Relaxed structures: Ta5Te2

In a sheet of Ta5Te2, one Ta atom in 20 (next to 13 Ta and 1 Te) was replaced by Nb or Sb. All runs used one cell of 28 atoms, in which the atoms and the in-plane lattice relaxed.

A sheet of Ta5Te2, relaxed in r2SCAN:
28
Lattice="6.9164 0 0 0 6.9164 0 0 0 22.4715" pbc="T T F"
Te 1.729 1.729 6.634
Te 5.187 1.729 6.634
Te 1.729 5.187 6.634
Te 5.187 5.187 6.634
Ta 0 0 8.153
Ta 3.458 0 8.153
Ta 0 3.458 8.153
Ta 3.458 3.458 8.153
Ta 1.729 1.729 9.676
Ta 5.187 1.729 9.676
Ta 1.729 5.187 9.676
Ta 5.187 5.187 9.676
Ta 0 0 11.236
Ta 3.458 0 11.236
Ta 0 3.458 11.236
Ta 3.458 3.458 11.236
Ta 1.729 1.729 12.796
Ta 5.187 1.729 12.796
Ta 1.729 5.187 12.796
Ta 5.187 5.187 12.796
Ta 0 0 14.318
Ta 3.458 0 14.318
Ta 0 3.458 14.318
Ta 3.458 3.458 14.318
Te 1.729 1.729 15.837
Te 5.187 1.729 15.837
Te 1.729 5.187 15.837
Te 5.187 5.187 15.837

A sheet of Ta5Te2, relaxed in PBEsol:
28
Lattice="6.8532 0 0 0 6.8532 0 0 0 22.4715" pbc="T T F"
Te 1.713 1.713 6.645
Te 5.14 1.713 6.645
Te 1.713 5.14 6.645
Te 5.14 5.14 6.645
Ta 0 0 8.17
Ta 3.427 0 8.17
Ta 0 3.427 8.17
Ta 3.427 3.427 8.17
Ta 1.713 1.713 9.684
Ta 5.14 1.713 9.684
Ta 1.713 5.14 9.684
Ta 5.14 5.14 9.684
Ta 0 0 11.236
Ta 3.427 0 11.236
Ta 0 3.427 11.236
Ta 3.427 3.427 11.236
Ta 1.713 1.713 12.788
Ta 5.14 1.713 12.788
Ta 1.713 5.14 12.788
Ta 5.14 5.14 12.788
Ta 0 0 14.302
Ta 3.427 0 14.302
Ta 0 3.427 14.302
Ta 3.427 3.427 14.302
Te 1.713 1.713 15.827
Te 5.14 1.713 15.827
Te 1.713 5.14 15.827
Te 5.14 5.14 15.827

A sheet of Ta5Te2, relaxed in HSE06:
28
Lattice="6.9029 0 0 0 6.9029 0 0 0 22.4715" pbc="T T F"
Te 1.726 1.726 6.643
Te 5.177 1.726 6.643
Te 1.726 5.177 6.643
Te 5.177 5.177 6.643
Ta 0 0 8.149
Ta 3.451 0 8.149
Ta 0 3.451 8.149
Ta 3.451 3.451 8.149
Ta 1.726 1.726 9.675
Ta 5.177 1.726 9.675
Ta 1.726 5.177 9.675
Ta 5.177 5.177 9.675
Ta 0 0 11.236
Ta 3.451 0 11.236
Ta 0 3.451 11.236
Ta 3.451 3.451 11.236
Ta 1.726 1.726 12.796
Ta 5.177 1.726 12.796
Ta 1.726 5.177 12.796
Ta 5.177 5.177 12.796
Ta 0 0 14.323
Ta 3.451 0 14.323
Ta 0 3.451 14.323
Ta 3.451 3.451 14.323
Te 1.726 1.726 15.829
Te 5.177 1.726 15.829
Te 1.726 5.177 15.829
Te 5.177 5.177 15.829

Nb substituting for Ta (next to 13 Ta and 1 Te) in a sheet of Ta5Te2, 1 in 20, relaxed in r2SCAN:
28
Lattice="6.9191 0 0 0 6.9191 0 0 0 22.4715" pbc="T T F"
Te 1.73 1.73 6.631
Te 5.189 1.73 6.639
Te 1.73 5.189 6.639
Te 5.189 5.189 6.637
Ta 0 0 8.154
Ta 3.459 0 8.154
Ta 0 3.459 8.154
Ta 3.459 3.459 8.154
Ta 1.73 1.73 9.668
Ta 5.189 1.73 9.679
Ta 1.73 5.189 9.679
Ta 5.189 5.189 9.677
Ta 0.002 0.002 11.237
Ta 3.458 0.002 11.237
Ta 0.002 3.458 11.237
Ta 3.458 3.458 11.237
Nb 1.73 1.73 12.808
Ta 5.189 1.73 12.793
Ta 1.73 5.189 12.793
Ta 5.189 5.189 12.792
Ta 0.001 0.001 14.316
Ta 3.458 0.001 14.316
Ta 0.001 3.458 14.316
Ta 3.458 3.458 14.316
Te 1.73 1.73 15.843
Te 5.189 1.73 15.832
Te 1.73 5.189 15.832
Te 5.189 5.189 15.831

Nb substituting for Ta (next to 13 Ta and 1 Te) in a sheet of Ta5Te2, 1 in 20, relaxed in PBEsol:
28
Lattice="6.8552 0 0 0 6.8552 0 0 0 22.4715" pbc="T T F"
Te 1.714 1.714 6.64
Te 5.141 1.714 6.649
Te 1.714 5.141 6.649
Te 5.141 5.141 6.647
Ta 0.001 0.001 8.171
Ta 3.427 0.001 8.171
Ta 0.001 3.427 8.171
Ta 3.427 3.427 8.171
Ta 1.714 1.714 9.677
Ta 5.141 1.714 9.687
Ta 1.714 5.141 9.687
Ta 5.141 5.141 9.686
Ta 0.002 0.002 11.237
Ta 3.425 0.002 11.237
Ta 0.002 3.425 11.237
Ta 3.425 3.425 11.237
Nb 1.714 1.714 12.801
Ta 5.141 1.714 12.787
Ta 1.714 5.141 12.787
Ta 5.141 5.141 12.784
Ta 0.002 0.002 14.298
Ta 3.426 0.002 14.298
Ta 0.002 3.426 14.298
Ta 3.426 3.426 14.298
Te 1.714 1.714 15.83
Te 5.141 1.714 15.823
Te 1.714 5.141 15.823
Te 5.141 5.141 15.819

Nb substituting for Ta (next to 13 Ta and 1 Te) in a sheet of Ta5Te2, 1 in 20, relaxed in HSE06:
28
Lattice="6.9049 0 0 0 6.9049 0 0 0 22.4715" pbc="T T F"
Te 1.726 1.726 6.64
Te 5.179 1.726 6.646
Te 1.726 5.179 6.646
Te 5.179 5.179 6.644
Ta 0 0 8.15
Ta 3.453 0 8.15
Ta 0 3.453 8.15
Ta 3.453 3.453 8.15
Ta 1.726 1.726 9.667
Ta 5.179 1.726 9.679
Ta 1.726 5.179 9.679
Ta 5.179 5.179 9.676
Ta 0.003 0.003 11.238
Ta 3.45 0.003 11.238
Ta 0.003 3.45 11.238
Ta 3.45 3.45 11.238
Nb 1.726 1.726 12.811
Ta 5.179 1.726 12.794
Ta 1.726 5.179 12.794
Ta 5.179 5.179 12.792
Ta 0.003 0.003 14.318
Ta 3.45 0.003 14.318
Ta 0.003 3.45 14.318
Ta 3.45 3.45 14.318
Te 1.726 1.726 15.836
Te 5.179 1.726 15.824
Te 1.726 5.179 15.824
Te 5.179 5.179 15.821

Sb substituting for Ta (next to 13 Ta and 1 Te) in a sheet of Ta5Te2, 1 in 20, relaxed in r2SCAN:
28
Lattice="6.8836 0 0 0 6.8836 0 0 0 22.4715" pbc="T T F"
Te 1.721 1.721 6.641
Te 5.163 1.721 6.58
Te 1.721 5.163 6.58
Te 5.163 5.163 6.562
Ta 3.447 3.447 8.125
Ta 6.878 3.447 8.125
Ta 3.447 6.878 8.125
Ta 6.878 6.878 8.125
Ta 5.163 1.721 9.645
Ta 1.721 5.163 9.645
Ta 5.163 5.163 9.619
Ta 1.721 1.721 9.686
Ta 3.507 3.507 11.2
Ta 6.818 3.507 11.2
Ta 3.507 6.818 11.2
Ta 6.818 6.818 11.2
Sb 1.721 1.721 12.622
Ta 5.163 1.721 12.826
Ta 1.721 5.163 12.826
Ta 5.163 5.163 12.874
Ta 0.007 0.007 14.365
Ta 3.435 0.007 14.365
Ta 0.007 3.435 14.365
Ta 3.435 3.435 14.365
Te 5.163 1.721 15.837
Te 1.721 5.163 15.837
Te 5.163 5.163 15.954
Te 1.721 1.721 16.108

Sb substituting for Ta (next to 13 Ta and 1 Te) in a sheet of Ta5Te2, 1 in 20, relaxed in PBEsol:
28
Lattice="6.8252 0 0 0 6.8252 0 0 0 22.4715" pbc="T T F"
Te 1.706 1.706 6.65
Te 5.119 1.706 6.59
Te 1.706 5.119 6.59
Te 5.119 5.119 6.57
Ta 3.418 3.418 8.143
Ta 6.82 3.418 8.143
Ta 3.418 6.82 8.143
Ta 6.82 6.82 8.143
Ta 5.119 5.119 9.625
Ta 1.706 1.706 9.695
Ta 5.119 1.706 9.654
Ta 1.706 5.119 9.654
Ta 3.483 3.483 11.201
Ta 6.755 3.483 11.201
Ta 3.483 6.755 11.201
Ta 6.755 6.755 11.201
Sb 1.706 1.706 12.621
Ta 5.119 1.706 12.819
Ta 1.706 5.119 12.819
Ta 5.119 5.119 12.863
Ta 0.01 0.01 14.351
Ta 3.403 0.01 14.351
Ta 0.01 3.403 14.351
Ta 3.403 3.403 14.351
Te 5.119 1.706 15.835
Te 1.706 5.119 15.835
Te 5.119 5.119 15.924
Te 1.706 1.706 16.078

Sb substituting for Ta (next to 13 Ta and 1 Te) in a sheet of Ta5Te2, 1 in 20, relaxed in HSE06:
28
Lattice="6.86 0 0 0 6.86 0 0 0 22.4715" pbc="T T F"
Te 1.715 1.715 6.633
Te 5.145 1.715 6.572
Te 1.715 5.145 6.572
Te 5.145 5.145 6.555
Ta 3.435 3.435 8.117
Ta 6.855 3.435 8.117
Ta 3.435 6.855 8.117
Ta 6.855 6.855 8.117
Ta 5.145 1.715 9.641
Ta 1.715 5.145 9.641
Ta 5.145 5.145 9.619
Ta 1.715 1.715 9.687
Ta 3.495 3.495 11.2
Ta 6.795 3.495 11.2
Ta 3.495 6.795 11.2
Ta 6.795 6.795 11.2
Sb 1.715 1.715 12.623
Ta 5.145 1.715 12.834
Ta 1.715 5.145 12.834
Ta 5.145 5.145 12.882
Ta 0.008 0.008 14.372
Ta 3.422 0.008 14.372
Ta 0.008 3.422 14.372
Ta 3.422 3.422 14.372
Te 5.145 1.715 15.841
Te 1.715 5.145 15.841
Te 5.145 5.145 15.96
Te 1.715 1.715 16.109
